Relaxed structures: P21/m HfSe3(001) on Pnma CaTiO3(100)

2 cells of HfSe3(001) on 1 of CaTiO3(100), with [100] along [001]; the film is strained by +2.3% and −0.3% in the plane and −0.1% along its normal. The learned potential PET-MAD placed the film on the substrate, for up to three pairs of terminations. DFT then relaxed up to 6 Å on each side of the interface, with the rest of the substrate held and the rest of the film rigid, and the same atoms of each slab alone.

The interface (14 Ca, 12 Hf, 42 O, 36 Se and 14 Ti atoms), relaxed in r2SCAN+rVV10:
118
Lattice="5.3625 0 0 0 7.62 0 0 0 60.48" pbc="T T F"
O 3.659 0.098 7.477
O 3.659 3.716 7.473
O 0.365 1.906 8.129
Ca 2.693 5.717 8.232
Ti 5.133 0.077 8.426
Ti 5.133 3.736 8.424
O 5.293 5.716 8.354
Ca 2.589 1.908 8.549
O 1.648 4.031 9.495
O 1.648 7.401 9.495
O 4.328 0.264 10.047
O 4.329 3.547 10.048
Ca 0.031 5.715 10.881
O 2.291 1.906 11.023
Ti 2.605 3.816 11.085
Ti 2.604 7.617 11.085
O 3.076 5.715 11.181
Ca 5.276 1.905 11.408
O 1.119 4.124 12.251
O 1.119 7.306 12.252
O 3.803 0.304 12.696
O 3.803 3.506 12.696
Ca 2.637 5.715 13.614
O 0.408 1.905 13.739
Ti 0 0 13.838
Ti 0 3.81 13.838
O 4.954 5.715 13.938
Ca 2.725 1.905 14.063
O 1.559 4.114 14.981
O 1.559 7.316 14.981
O 4.24 0.304 15.418
O 4.24 3.506 15.418
Ca 0.044 5.715 16.336
O 2.273 1.905 16.461
Ti 2.681 0 16.56
Ti 2.681 3.81 16.56
O 3.089 5.715 16.66
Ca 5.319 1.905 16.785
O 1.122 4.114 17.703
O 1.122 7.316 17.703
O 3.803 0.304 18.14
O 3.803 3.506 18.14
Ca 2.637 5.715 19.058
O 0.408 1.905 19.183
Ti 0 0 19.282
Ti 0 3.81 19.282
O 4.954 5.715 19.382
Ca 2.725 1.905 19.507
O 1.535 4.108 20.412
O 1.535 7.322 20.412
O 4.223 0.312 20.882
O 4.223 3.498 20.882
Ca 0.048 5.715 21.694
O 2.255 1.905 21.935
Ti 2.732 0.007 22.031
Ti 2.732 3.803 22.031
O 3.05 5.715 22.09
Ca 5.31 1.905 22.234
O 1.004 4.098 23.058
O 1.004 7.332 23.058
O 3.661 0.236 23.649
O 3.661 3.574 23.649
Ca 2.701 5.715 24.56
O 0.111 1.905 24.678
Ti 0.165 3.89 24.656
Ti 0.165 7.54 24.656
Ca 2.571 1.905 24.928
O 4.923 5.715 24.939
O 1.61 3.936 25.659
O 1.61 7.495 25.659
Se 3.474 1.929 28.012
Se 3.456 5.738 28.055
Se 0.451 5.714 28.231
Se 0.468 1.903 28.251
Hf 4.589 3.835 29.728
Hf 4.589 7.612 29.728
Se 1.91 0.008 30.722
Se 1.91 3.821 30.722
Se 4.577 1.916 31.673
Se 4.582 5.725 31.688
Hf 1.906 1.914 32.667
Hf 1.906 5.724 32.667
Se 3.077 0.099 34.273
Se 0.733 3.738 34.279
Se 3.077 3.909 34.273
Se 0.733 7.548 34.279
Se 2.177 1.811 37.541
Se 4.517 2.013 37.518
Se 2.177 5.621 37.541
Se 4.517 5.823 37.518
Hf 3.354 0.007 39.145
Hf 3.354 3.817 39.145
Se 0.674 0.012 40.126
Se 0.674 3.822 40.126
Se 3.358 1.91 41.085
Se 3.358 5.721 41.085
Hf 0.678 1.914 42.07
Hf 0.678 5.724 42.07
Se 1.849 0.099 43.676
Se 4.868 3.738 43.682
Se 1.849 3.909 43.676
Se 4.868 7.548 43.682
Se 0.95 1.811 46.944
Se 3.289 2.013 46.921
Se 0.95 5.621 46.944
Se 3.289 5.823 46.921
Hf 2.126 0.007 48.548
Hf 2.126 3.817 48.548
Se 4.806 0.01 49.533
Se 4.806 3.82 49.533
Se 2.128 1.911 50.488
Se 2.128 5.721 50.488
Hf 4.804 1.915 51.485
Hf 4.804 5.725 51.485
Se 3.625 0.025 53.072
Se 0.617 3.806 53.073
Se 3.625 3.835 53.072
Se 0.617 7.616 53.073

The strained slab of P21/m HfSe3(001) alone (12 Hf and 36 Se atoms), relaxed in r2SCAN+rVV10:
48
Lattice="5.3625 0 0 0 7.62 0 0 0 38.4" pbc="T T F"
Se 0.375 1.901 6.725
Se 3.379 1.931 6.729
Se 0.374 5.711 6.723
Se 3.378 5.74 6.73
Hf 4.559 0.011 8.326
Hf 4.559 3.821 8.326
Se 1.878 0.011 9.319
Se 1.878 3.82 9.319
Se 4.559 1.916 10.274
Se 4.56 5.726 10.274
Hf 1.878 1.914 11.264
Hf 1.878 5.724 11.264
Se 3.049 0.099 12.87
Se 0.706 3.738 12.876
Se 3.049 3.909 12.87
Se 0.706 7.548 12.876
Se 2.15 1.812 16.138
Se 4.489 2.014 16.115
Se 2.15 5.622 16.138
Se 4.489 5.824 16.115
Hf 3.326 0.007 17.742
Hf 3.326 3.817 17.742
Se 0.647 0.012 18.723
Se 0.647 3.822 18.723
Se 3.331 1.911 19.683
Se 3.331 5.721 19.683
Hf 0.651 1.914 20.668
Hf 0.651 5.724 20.668
Se 1.822 0.099 22.273
Se 4.841 3.738 22.279
Se 1.822 3.909 22.273
Se 4.841 7.548 22.279
Se 0.922 1.812 25.541
Se 3.262 2.014 25.518
Se 0.922 5.622 25.541
Se 3.262 5.824 25.518
Hf 2.099 0.007 27.145
Hf 2.099 3.817 27.145
Se 4.779 0.01 28.13
Se 4.779 3.82 28.13
Se 2.1 1.911 29.085
Se 2.1 5.721 29.085
Hf 4.777 1.915 30.082
Hf 4.777 5.725 30.082
Se 3.598 0.026 31.669
Se 0.59 3.807 31.671
Se 3.598 3.836 31.669
Se 0.59 7.617 31.671
